Relaxed structures: ZnSe/ZnTe on ZnSe0.5Te0.5(001)

Each layer is strained to the substrate's lattice, and an alloy is one quasirandom cell.

Bulk ZnSe, strained in its (001) plane (ZnSe), relaxed in r2SCAN+rVV10:
{"group": "I-4m2", "cell": {"a": 4.149, "c": 5.371}, "sites": [["Se", "2d", 0, 0.5, 0.75], ["Zn", "2a", 0, 0, 0]]}

Bulk ZnTe, strained in its (001) plane (ZnTe), relaxed in r2SCAN+rVV10:
{"group": "I-4m2", "cell": {"a": 4.149, "c": 6.324}, "sites": [["Te", "2d", 0, 0.5, 0.75], ["Zn", "2a", 0, 0, 0]]}

A superlattice of the two layers (6 Se, 6 Te and 12 Zn atoms), relaxed in r2SCAN:
24
Lattice="4.1486 0 0 0 4.1486 0 0 0 35.0841" pbc="T T T"
Zn 0 0 0.716
Se 2.074 0 2.07
Zn 2.074 2.074 3.413
Se 0 2.074 4.752
Zn 0 0 6.093
Se 2.074 0 7.434
Zn 2.074 2.074 8.777
Se 0 2.074 10.12
Zn 0 0 11.465
Se 2.074 0 12.81
Zn 2.074 2.074 14.156
Se 0 2.074 15.505
Zn 0 0 16.863
Te 2.074 0 18.438
Zn 2.074 2.074 20.017
Te 0 2.074 21.598
Zn 0 0 23.178
Te 2.074 0 24.757
Zn 2.074 2.074 26.336
Te 0 2.074 27.915
Zn 0 0 29.494
Te 2.074 0 31.072
Zn 2.074 2.074 32.65
Te 0 2.074 34.223
